Relaxed structures from a DFT study of these cases:
- Al on In's site with added H near the interface of amorphous Al2O3 on amorphous In3GaZn2O8
- Al on In's site near the interface of amorphous Al2O3 on amorphous In3GaZn2O8

They can include metastable forms and reference structures, such as a clean host or a free molecule. Learned potentials proposed many of the starting structures, and made any amorphous part.

A periodic cell (Al53Ga10In29O158Zn20, charge +2), relaxed in r2SCAN:
270
Lattice="11 0 0 0 11 0 0 0 26.1985" pbc="T T T"
O 0.322 10.064 0.22
O 7.536 9.478 0.25
In 8.235 3.525 0.398
In 2.551 3.75 0.644
O 5.532 7.161 0.61
Zn 6.92 0.241 0.791
Zn 3.588 0.333 0.766
O 9.221 5.185 1.018
Ga 5.727 5.276 1.042
O 5.974 3.207 1.148
In 3.466 7.457 1.111
In 9.399 9.115 1.062
O 1.319 7.737 1.17
O 3.849 5.223 1.425
In 0.086 6.036 1.414
Zn 0.052 2.438 1.624
O 9.188 2.235 1.694
O 3.273 9.671 1.739
O 3.294 2.034 1.912
Zn 1.337 9.707 1.965
O 1.047 3.982 2.287
O 5.843 0.111 2.425
O 9.464 7.501 2.397
O 0.868 0.794 2.548
O 8.866 10.515 2.57
Zn 8.455 5.748 2.714
In 5.327 2.124 2.772
O 6.522 5.638 2.752
O 3.954 7.268 3.188
Zn 4.099 5.179 3.412
Ga 10.339 0.105 3.49
Ga 2.333 1.541 3.462
Zn 8.882 2.75 3.507
O 0.58 6.519 3.629
In 4.288 9.467 3.561
O 0.261 9.455 3.661
O 7.168 1.992 3.896
O 9.448 4.519 4.016
Ga 10.214 7.751 4.099
In 7.278 10.712 4.097
O 4.681 3.511 4.212
O 6.15 8.946 4.232
O 3.52 0.358 4.284
In 0.644 4.447 4.333
Zn 2.319 7.126 4.295
In 6.382 6.899 4.541
O 10.054 1.519 4.584
O 2.654 5.289 4.843
O 1.769 2.566 4.895
O 8.534 7.138 4.976
O 2.934 8.723 5.246
Zn 1.169 9.505 5.425
In 6.325 2.894 5.579
O 8.838 10.193 5.564
O 6.845 5.004 5.651
O 6.359 0.52 5.925
O 10.834 8.11 5.909
Zn 4.326 0.484 6.02
In 8.95 5.027 6.042
In 3.171 3.829 6.139
O 0.089 4.864 6.339
O 5.204 6.971 6.307
In 9.171 1.075 6.44
Zn 1.188 1.556 6.516
O 4.558 2.341 6.617
O 8.127 2.968 6.727
In 8.854 8.415 6.751
O 1.191 10.641 6.947
Zn 0.37 6.592 7.082
In 3.864 8.269 7.111
Zn 5.888 5.476 7.293
O 10.621 2.016 7.482
O 4.376 10.308 7.634
O 2.155 2.797 7.739
O 9.315 6.487 7.652
O 1.737 7.781 7.931
O 7.191 8.822 7.93
In 6.481 10.81 7.9
O 4.18 4.671 7.993
Ga 0.91 9.489 8.325
O 8.378 0.596 8.377
In 4.026 2.468 8.672
In 7.783 2.798 8.807
O 6.85 4.827 8.9
O 5.973 1.649 8.97
In 0.414 3.051 9.034
O 10.177 9.233 8.997
O 4.39 8.016 9.185
Zn 8.638 5.672 9.252
O 9.482 3.925 9.668
In 6.557 8.077 9.724
In 4.639 5.232 9.924
Zn 2.165 7.541 9.869
O 1.872 9.639 9.936
In 4.038 10.055 9.89
O 3.344 1.004 9.983
In 9.33 0.093 10.15
O 10.917 1.377 10.349
O 1.809 3.813 10.39
O 8.446 7.222 10.531
O 6.168 10.002 10.508
Zn 1.571 0.508 10.634
Ga 10.093 8.125 10.562
O 4.609 3.284 10.703
O 0.431 6.913 10.703
Zn 5.974 1.726 10.947
O 8.001 1.747 10.858
O 3.114 6.325 11.034
O 5.879 6.489 10.981
Ga 2.992 2.884 11.574
In 9.217 3.142 11.685
O 9.798 9.614 11.687
In 1.337 5.326 11.852
Zn 7.511 6.374 12.113
O 3.984 9.414 12.066
O 2.219 1.371 12.306
In 4.489 7.325 12.308
O 10.908 3.723 12.538
Zn 5.824 10.185 12.532
O 8.004 4.639 12.629
O 5.512 1.077 12.67
O 2.87 4.177 12.887
O 6.521 7.838 13.074
O 10.269 0.894 13.363
Ga 10.449 9.983 13.419
Ga 1.008 1.528 13.629
O 0.684 8.576 13.75
In 2.668 9.473 13.679
O 0.702 5.77 13.871
O 3.463 7.495 14.031
O 5.693 3.799 14.134
Ga 5.95 1.991 14.152
Al 10.937 4.241 14.217
Al 7.551 4.159 14.284
O 7.804 2.35 14.361
Zn 3.873 4.408 14.419
O 1.499 10.972 14.554
Al 6.543 8.386 14.7
O 6.248 10.101 14.66
O 0.907 2.894 14.812
Al 0.742 7.17 14.873
O 9.407 4.527 15.039
O 9.47 9.983 14.977
In 9.193 1.09 15.32
O 7.182 5.51 15.395
O 8.023 7.806 15.555
O 5.257 1.489 15.849
O 3.14 9.351 15.758
O 4.044 5.725 15.928
Al 8.874 6.035 15.949
O 10.282 7.231 15.892
Al 3.606 7.581 15.899
O 5.561 7.656 15.98
O 1.918 6.843 16.131
Al 6.112 10.958 16.228
O 3.019 3.5 16.288
Al 9.902 8.936 16.318
Al 1.911 10.508 16.298
Al 5.737 5.758 16.437
Al 1.24 2.639 16.594
O 10.4 2.073 16.748
Al 2.348 5.173 16.705
O 7.75 0.393 16.754
O 8.134 8.542 16.849
O 2.085 1.133 16.883
Al 4.537 2.783 16.945
O 0.384 9.705 16.94
O 0.632 4.345 16.993
O 5.711 4.107 17.264
Al 9.787 3.638 17.388
O 5.481 9.809 17.41
O 8.853 5.193 17.527
Al 6.405 8.219 17.59
O 8.055 2.869 17.798
O 3.856 7.735 17.895
O 6.575 6.405 17.964
Al 7.263 4.413 18.123
O 2.602 10.258 18.224
Al 7.874 1.213 18.331
O 4.205 1.967 18.442
Al 4.073 9.399 18.394
O 2.526 5.312 18.451
Al 2.527 1.126 18.74
O 1.418 2.604 18.742
Al 0.855 9.633 18.698
Al 2.705 6.955 18.997
Al 1.1 4.394 19.133
O 6.453 0.593 19.18
O 10.193 3.523 19.177
O 1.332 8.01 19.178
O 9.309 0.877 19.329
O 6.794 8.531 19.286
O 10.15 9.116 19.25
O 0.799 0.247 19.53
Al 10.856 1.866 19.506
O 0.028 5.779 19.451
Al 7.198 6.79 19.73
O 7.487 4.765 19.864
Al 10.65 7.461 19.919
Al 5.06 1.547 19.985
Al 9.422 5.064 19.969
O 8.91 6.835 20.041
O 4.508 9.374 20.162
Al 6.351 10.005 20.331
Al 9.448 10.362 20.259
O 3.323 0.907 20.425
O 3.419 6.786 20.585
O 1.821 4.324 20.907
O 5.905 6.398 20.89
O 5.897 2.849 20.963
O 7.951 10.223 21.081
O 0.415 1.934 21.241
Al 6.093 4.644 21.345
Al 4.809 7.773 21.346
O 5.541 0.382 21.401
Al 0.932 0.223 21.463
O 2.038 9.841 21.528
Al 3.758 10.493 21.507
O 9.819 4.653 21.639
O 0.122 7.454 21.633
Al 2.917 5.507 21.68
O 10.392 10.427 21.723
O 6.148 8.807 21.985
Al 1.333 3.109 22.099
O 4.334 4.576 22.219
Al 6.488 1.694 22.313
Al 1.668 8.181 22.401
Al 0.079 5.78 22.544
O 3.588 8.318 22.594
O 8.148 2.301 22.693
Al 7.535 9.59 22.68
O 7.155 4.862 22.831
O 1.855 6.326 22.821
O 2.724 2.423 23.01
Al 8.793 4.104 22.983
O 0.612 4.067 23.341
O 3.944 10.929 23.306
O 0.979 0.442 23.414
Al 10.428 10.022 23.428
Al 4.106 3.398 23.523
O 8.96 8.915 23.483
O 7.001 0.097 23.576
O 5.554 2.391 23.689
O 9.776 5.893 23.777
Al 2.609 0.869 23.886
O 0.72 8.833 23.868
O 4.971 6.463 24.033
Al 6.511 5.775 24.23
Al 4.1 7.923 24.222
Al 8.519 1.514 24.268
Al 9.207 7.388 24.428
Al 5.378 10.813 24.356
O 9.808 0.331 24.578
O 9.317 3.361 24.607
O 7.51 7.126 24.846
O 5.341 9.11 24.83
Al 0.043 3.856 24.974
O 3.975 3.392 25.303
Al 0.494 0.609 25.383
O 2.776 8.039 25.356
O 2.31 0.6 25.558
Al 5.657 2.596 25.591
O 6.55 4.613 25.567
Al 0.987 8.41 25.629
O 7.428 1.793 25.656
O 5.156 0.773 25.838
O 10.238 7.759 25.803
Al 6.506 8.22 25.832
O 0.447 2.339 25.865
O 0.992 4.961 25.976

A periodic cell (Al53Ga10In29O158Zn20, charge +1, net moment 1 μB), relaxed in r2SCAN:
270
Lattice="11 0 0 0 11 0 0 0 26.1985" pbc="T T T"
O 0.317 10.071 0.222
O 7.53 9.477 0.255
In 8.237 3.522 0.401
O 5.535 7.172 0.631
In 2.556 3.753 0.659
Zn 6.903 0.238 0.791
Zn 3.571 0.341 0.762
O 9.221 5.18 1.032
Ga 5.731 5.284 1.054
In 3.458 7.462 1.11
In 9.388 9.104 1.081
O 5.968 3.201 1.153
O 1.305 7.738 1.163
O 3.853 5.224 1.438
In 0.089 6.026 1.426
Zn 0.053 2.416 1.634
O 9.182 2.237 1.708
O 3.269 9.68 1.746
O 3.294 2.029 1.926
Zn 1.331 9.708 1.972
O 1.043 3.973 2.291
O 5.859 0.108 2.439
O 9.47 7.491 2.42
O 0.874 0.787 2.581
O 8.879 10.499 2.601
Zn 8.467 5.727 2.739
In 5.337 2.12 2.791
O 6.528 5.641 2.77
O 3.935 7.276 3.182
Zn 4.127 5.191 3.435
Ga 10.347 0.084 3.533
Ga 2.35 1.531 3.491
Zn 8.886 2.736 3.528
O 0.594 6.508 3.635
In 4.294 9.46 3.57
O 0.28 9.441 3.685
O 7.171 1.978 3.93
O 9.456 4.506 4.043
Ga 10.229 7.739 4.127
In 7.292 10.704 4.139
O 4.709 3.518 4.224
O 6.16 8.938 4.242
O 3.563 0.364 4.305
In 0.662 4.438 4.344
Zn 2.327 7.122 4.323
O 10.05 1.509 4.609
In 6.43 6.898 4.578
O 1.785 2.562 4.918
O 2.673 5.282 4.861
O 8.565 7.136 5.021
O 2.953 8.722 5.264
Zn 1.19 9.499 5.457
In 6.336 2.891 5.612
O 8.876 10.177 5.594
O 6.877 5.002 5.685
O 10.87 8.089 5.933
O 6.404 0.501 5.991
Zn 4.37 0.47 6.057
In 8.98 5.008 6.089
In 3.179 3.841 6.188
O 0.122 4.871 6.343
O 5.185 6.929 6.289
In 9.181 1.066 6.481
Zn 1.2 1.564 6.557
O 4.564 2.341 6.635
O 8.128 2.965 6.769
In 8.914 8.41 6.822
O 1.18 10.645 6.975
Zn 0.406 6.58 7.121
In 3.9 8.25 7.135
Zn 5.894 5.472 7.319
O 10.619 2.097 7.465
O 4.401 10.276 7.647
O 9.354 6.456 7.705
O 2.171 2.798 7.777
O 1.791 7.765 7.943
O 7.22 8.76 7.968
In 6.509 10.764 7.986
O 4.217 4.664 8.066
O 8.412 0.578 8.417
Ga 0.952 9.471 8.352
In 4.051 2.484 8.711
In 7.798 2.798 8.85
O 6.863 4.86 8.95
O 6 1.659 8.979
O 10.213 9.187 8.982
In 0.414 3.035 9.085
O 4.452 7.967 9.21
Zn 8.659 5.69 9.337
O 9.474 3.921 9.725
In 6.62 8.059 9.812
Zn 2.263 7.491 9.877
In 4.083 10.013 9.924
O 3.41 0.971 9.987
In 4.792 5.221 10.011
O 1.92 9.602 9.953
In 9.349 0.107 10.206
O 10.995 1.306 10.29
O 1.803 3.814 10.427
O 6.212 10.043 10.425
Zn 1.646 0.481 10.635
O 8.516 7.226 10.63
Ga 10.162 8.127 10.581
O 0.5 6.91 10.701
O 4.634 3.257 10.752
O 8.011 1.752 10.888
Zn 5.968 1.581 10.951
O 3.193 6.289 11.07
O 5.994 6.498 11.133
Ga 3.002 2.907 11.601
O 9.856 9.63 11.678
In 9.111 3.22 11.767
In 1.355 5.34 11.887
O 4.006 9.405 12.071
O 2.235 1.377 12.313
Zn 7.678 6.607 12.417
In 4.536 7.318 12.386
O 10.874 3.703 12.553
O 5.527 0.962 12.687
O 7.944 4.706 12.707
Zn 5.876 10.066 12.721
O 2.843 4.176 12.925
O 6.45 8.123 13.12
O 10.227 0.917 13.337
Ga 10.472 10 13.432
Ga 0.964 1.551 13.583
In 2.635 9.46 13.632
O 0.666 8.557 13.701
O 0.633 5.77 13.885
O 3.374 7.469 14.011
O 5.641 3.725 14.142
Ga 5.936 1.913 14.156
Al 10.911 4.225 14.235
O 7.78 2.334 14.332
Al 7.457 4.128 14.319
O 8.391 7.218 14.306
Zn 3.849 4.369 14.461
O 1.396 10.942 14.492
O 6.435 10.128 14.738
O 0.908 2.887 14.802
Al 7.007 8.414 14.85
Al 0.681 7.194 14.861
O 9.399 9.976 14.919
O 9.4 4.436 15.126
In 9.178 1.095 15.306
O 7.117 5.421 15.502
O 3.104 9.374 15.71
Al 8.819 6.055 15.819
O 5.282 1.477 15.883
O 4.004 5.756 15.921
O 10.187 7.293 15.859
Al 3.604 7.606 15.851
O 5.659 7.644 15.909
O 1.866 6.871 16.114
Al 1.834 10.496 16.246
O 3.013 3.506 16.28
Al 9.708 8.965 16.333
Al 6.17 10.956 16.272
Al 5.679 5.814 16.48
Al 1.221 2.641 16.586
O 7.974 8.498 16.561
O 10.381 2.092 16.738
Al 2.32 5.198 16.678
O 7.805 0.411 16.801
O 2.05 1.116 16.838
Al 4.536 2.792 16.946
O 0.285 9.716 16.901
O 0.625 4.365 16.951
Al 9.755 3.709 17.28
O 5.645 4.143 17.315
O 5.475 9.811 17.41
O 8.847 5.275 17.494
Al 6.498 8.252 17.527
O 8.03 2.933 17.749
O 3.809 7.74 17.834
O 6.538 6.42 18
Al 7.251 4.493 18.08
O 2.568 10.245 18.192
Al 7.874 1.29 18.334
Al 4.056 9.393 18.348
O 4.169 1.955 18.425
O 2.493 5.328 18.427
Al 0.804 9.642 18.646
Al 2.5 1.112 18.7
O 1.406 2.611 18.694
Al 2.664 6.976 18.954
O 10.188 3.559 19.114
Al 1.063 4.408 19.094
O 6.446 0.643 19.163
O 1.292 8.031 19.154
O 10.106 9.138 19.234
O 9.289 0.931 19.345
O 6.803 8.56 19.265
O 0.773 0.256 19.492
Al 10.841 1.898 19.46
O 0.015 5.803 19.452
Al 7.178 6.823 19.721
O 7.475 4.776 19.851
Al 9.401 5.078 19.933
Al 10.62 7.484 19.908
Al 5.033 1.567 19.965
O 8.89 6.851 20.046
O 4.49 9.384 20.131
Al 9.425 10.397 20.242
Al 6.34 10.028 20.288
O 3.284 0.917 20.41
O 3.395 6.806 20.543
O 1.808 4.327 20.878
O 5.89 6.419 20.889
O 5.87 2.864 20.958
O 7.929 10.258 21.07
O 0.413 1.948 21.203
Al 6.091 4.661 21.32
Al 4.786 7.797 21.306
Al 0.927 0.235 21.417
O 5.514 0.397 21.376
O 2.032 9.848 21.522
Al 3.747 10.512 21.479
O 9.802 4.657 21.612
Al 2.901 5.52 21.637
O 0.1 7.479 21.623
O 10.384 10.444 21.699
O 6.123 8.825 21.966
Al 1.324 3.119 22.076
O 4.316 4.601 22.208
Al 6.464 1.707 22.301
Al 1.653 8.188 22.385
Al 0.056 5.789 22.512
O 3.575 8.294 22.586
O 8.128 2.31 22.686
Al 7.513 9.605 22.656
O 7.14 4.87 22.826
O 1.833 6.326 22.786
O 2.715 2.44 23.002
Al 8.783 4.116 22.967
O 0.59 4.066 23.325
O 3.931 10.932 23.291
O 0.965 0.456 23.398
Al 10.418 10.036 23.402
Al 4.094 3.424 23.517
O 8.943 8.931 23.459
O 6.975 0.106 23.563
O 5.54 2.408 23.685
O 9.759 5.91 23.751
Al 2.597 0.879 23.866
O 0.707 8.843 23.86
O 4.951 6.444 24.089
Al 6.503 5.774 24.234
Al 4.086 7.913 24.216
Al 8.506 1.523 24.258
Al 5.359 10.81 24.347
Al 9.194 7.406 24.408
O 9.795 0.336 24.562
O 9.306 3.371 24.598
O 7.499 7.135 24.836
O 5.326 9.107 24.825
Al 0.041 3.847 24.965
O 3.967 3.399 25.304
Al 0.484 0.608 25.369
O 2.762 8.044 25.354
O 2.303 0.608 25.543
Al 5.648 2.598 25.591
O 6.556 4.618 25.58
Al 0.97 8.418 25.624
O 7.42 1.795 25.652
O 5.146 0.771 25.833
O 10.218 7.773 25.794
Al 6.496 8.222 25.83
O 0.423 2.331 25.867
O 0.988 4.95 25.976

A periodic cell (Al53Ga10In29O158Zn20, charge +2), relaxed in r2SCAN:
270
Lattice="11 0 0 0 11 0 0 0 26.1985" pbc="T T T"
O 0.319 10.07 0.219
O 7.527 9.47 0.262
In 8.25 3.516 0.366
O 5.545 7.162 0.646
In 2.558 3.754 0.657
Zn 6.878 0.22 0.795
Zn 3.559 0.341 0.758
O 9.223 5.163 1.056
Ga 5.735 5.272 1.058
In 3.465 7.459 1.109
In 9.39 9.11 1.08
O 5.963 3.196 1.159
O 1.31 7.737 1.167
O 3.856 5.221 1.445
In 0.09 6.029 1.415
Zn 0.066 2.403 1.627
O 9.191 2.263 1.72
O 3.269 9.681 1.745
O 3.299 2.026 1.934
Zn 1.331 9.702 1.969
O 1.045 3.962 2.29
O 9.454 7.492 2.423
O 5.86 0.098 2.461
O 0.874 0.782 2.59
O 8.881 10.515 2.599
In 5.338 2.119 2.8
O 6.525 5.629 2.787
Zn 8.466 5.721 2.752
O 3.94 7.28 3.185
Zn 4.136 5.193 3.435
Ga 10.351 0.075 3.545
Ga 2.356 1.521 3.492
Zn 8.891 2.729 3.542
O 0.587 6.503 3.627
In 4.296 9.463 3.566
O 0.279 9.431 3.686
O 7.174 1.974 3.94
O 9.454 4.496 4.059
Ga 10.224 7.731 4.125
In 7.294 10.695 4.148
O 4.719 3.521 4.246
O 3.577 0.367 4.312
In 0.665 4.435 4.335
Zn 2.322 7.122 4.308
O 6.147 8.939 4.289
O 10.055 1.499 4.627
In 6.431 6.892 4.578
O 2.669 5.279 4.846
O 1.794 2.554 4.924
O 8.562 7.117 5.028
O 2.938 8.723 5.261
Zn 1.179 9.494 5.465
In 6.354 2.873 5.634
O 8.886 10.157 5.587
O 6.88 4.991 5.72
O 10.867 8.074 5.93
O 6.437 0.507 6.022
Zn 4.397 0.459 6.058
In 8.99 5.004 6.103
In 3.204 3.834 6.156
O 0.137 4.869 6.342
O 5.139 6.872 6.26
In 9.187 1.036 6.491
Zn 1.201 1.583 6.56
O 4.567 2.332 6.644
O 8.163 2.96 6.778
In 8.919 8.392 6.832
O 1.079 10.67 6.965
Zn 0.413 6.577 7.129
In 3.896 8.234 7.122
Zn 5.883 5.471 7.327
O 10.619 2.189 7.422
O 4.393 10.255 7.62
O 9.372 6.435 7.719
O 2.165 2.81 7.776
O 1.785 7.78 7.933
O 7.204 8.709 7.938
In 6.516 10.738 8.023
O 4.215 4.665 8.072
O 8.434 0.577 8.418
Ga 0.93 9.479 8.353
In 4.057 2.491 8.716
In 7.807 2.793 8.863
O 6.856 4.87 8.938
O 6.011 1.682 8.97
O 10.196 9.171 8.976
In 0.41 3.071 9.11
O 4.449 7.938 9.196
Zn 8.662 5.691 9.36
O 9.463 3.913 9.747
In 6.634 8.058 9.82
Zn 2.266 7.484 9.863
O 1.915 9.606 9.939
In 4.074 9.993 9.893
O 3.428 0.959 9.964
In 4.8 5.226 10.033
In 9.352 0.104 10.224
O 0.029 1.268 10.18
O 6.206 10.09 10.246
O 1.803 3.844 10.429
Zn 1.672 0.487 10.63
O 8.521 7.225 10.647
Ga 10.165 8.126 10.588
O 4.627 3.255 10.748
O 0.508 6.912 10.689
Zn 5.969 1.518 10.934
O 8.018 1.731 10.892
O 3.198 6.298 11.071
O 6.015 6.503 11.148
Ga 2.998 2.938 11.61
O 9.879 9.636 11.675
In 9.075 3.209 11.816
In 1.349 5.364 11.906
O 3.994 9.435 12.054
O 2.218 1.405 12.289
In 4.544 7.338 12.376
Zn 7.709 6.636 12.486
O 10.864 3.706 12.551
O 5.525 0.969 12.695
O 7.925 4.7 12.722
O 2.842 4.2 12.931
Zn 5.778 10.097 12.876
O 6.4 8.235 13.076
O 10.213 0.93 13.31
Ga 10.476 10.008 13.444
Ga 0.947 1.563 13.569
In 2.603 9.435 13.617
O 0.648 8.542 13.705
O 0.623 5.776 13.894
O 3.38 7.469 13.999
O 5.641 3.736 14.147
Ga 5.941 1.932 14.166
Al 10.901 4.23 14.239
O 7.787 2.34 14.326
Al 7.461 4.138 14.349
O 8.309 7.187 14.299
Zn 3.852 4.377 14.468
O 1.372 10.939 14.46
O 0.908 2.893 14.795
Al 7.017 8.388 14.829
O 6.445 10.13 14.777
Al 0.659 7.193 14.889
O 9.405 9.992 14.927
O 9.402 4.446 15.149
In 9.178 1.098 15.314
O 7.119 5.37 15.586
O 3.102 9.384 15.687
Al 8.809 6.107 15.809
Al 3.611 7.615 15.842
O 5.288 1.489 15.888
O 4.003 5.76 15.919
O 10.212 7.293 15.921
O 5.657 7.641 15.901
O 1.88 6.878 16.109
Al 1.828 10.501 16.225
O 3.01 3.511 16.276
Al 9.711 8.959 16.332
Al 6.174 10.972 16.299
Al 5.665 5.819 16.502
Al 1.221 2.644 16.581
O 7.978 8.493 16.561
O 10.381 2.106 16.733
Al 2.324 5.205 16.674
O 7.81 0.422 16.813
O 2.048 1.116 16.82
O 0.289 9.729 16.891
Al 4.531 2.803 16.952
O 0.632 4.373 16.956
Al 9.753 3.737 17.253
O 5.618 4.154 17.357
O 5.476 9.816 17.42
O 8.864 5.305 17.515
Al 6.503 8.261 17.523
O 8.031 2.953 17.733
O 3.809 7.749 17.828
O 6.531 6.436 18.01
Al 7.255 4.516 18.06
O 2.571 10.249 18.189
Al 7.878 1.315 18.335
O 4.162 1.945 18.417
O 2.491 5.333 18.425
Al 4.057 9.398 18.352
Al 0.804 9.648 18.629
Al 2.499 1.108 18.688
O 1.407 2.607 18.683
Al 2.663 6.983 18.942
O 10.193 3.569 19.104
Al 1.063 4.402 19.074
O 1.286 8.034 19.146
O 6.448 0.659 19.166
O 10.102 9.145 19.221
O 9.288 0.944 19.349
O 6.81 8.573 19.267
O 0.772 0.255 19.486
Al 10.841 1.904 19.451
O 0.024 5.803 19.481
Al 7.179 6.834 19.72
O 7.473 4.785 19.846
Al 9.391 5.074 19.925
Al 10.614 7.495 19.884
Al 5.028 1.577 19.955
O 8.896 6.856 20.05
O 4.493 9.393 20.137
Al 9.425 10.404 20.234
Al 6.347 10.041 20.283
O 3.281 0.925 20.409
O 3.398 6.814 20.53
O 1.811 4.317 20.862
O 5.896 6.432 20.896
O 5.859 2.878 20.95
O 7.933 10.265 21.074
O 0.413 1.944 21.199
Al 6.095 4.673 21.307
Al 4.786 7.806 21.303
Al 0.931 0.231 21.401
O 5.516 0.409 21.379
O 2.044 9.851 21.527
Al 3.755 10.529 21.474
O 9.784 4.649 21.614
Al 2.905 5.513 21.605
O 0.107 7.478 21.61
O 10.394 10.427 21.688
O 6.117 8.837 21.977
Al 1.333 3.111 22.066
O 4.311 4.606 22.207
Al 6.446 1.73 22.283
Al 1.67 8.2 22.386
Al 0.042 5.763 22.509
O 3.574 8.27 22.595
O 8.117 2.286 22.684
O 1.814 6.324 22.742
Al 7.521 9.597 22.653
O 7.137 4.856 22.823
O 2.719 2.433 23
Al 8.764 4.069 22.954
O 0.6 4.063 23.315
O 3.934 10.924 23.293
O 0.96 0.447 23.402
Al 10.427 10.031 23.394
Al 4.093 3.426 23.517
O 8.952 8.922 23.452
O 6.995 0.094 23.588
O 5.538 2.406 23.687
O 9.785 5.923 23.76
Al 2.596 0.872 23.863
O 0.709 8.831 23.855
O 4.955 6.429 24.114
Al 8.445 1.437 24.241
Al 6.512 5.763 24.235
Al 4.093 7.9 24.222
Al 5.36 10.798 24.35
Al 9.202 7.406 24.412
O 9.785 0.316 24.558
O 9.3 3.382 24.591
O 7.507 7.126 24.838
O 5.327 9.098 24.834
Al 0.035 3.845 24.952
O 3.967 3.398 25.306
Al 0.476 0.607 25.357
O 2.762 8.031 25.353
O 2.297 0.617 25.542
Al 5.644 2.592 25.596
O 6.564 4.609 25.584
Al 0.972 8.415 25.624
O 7.417 1.781 25.662
O 5.143 0.763 25.836
O 10.221 7.77 25.805
Al 6.5 8.209 25.833
O 0.405 2.327 25.862
O 0.984 4.941 25.974
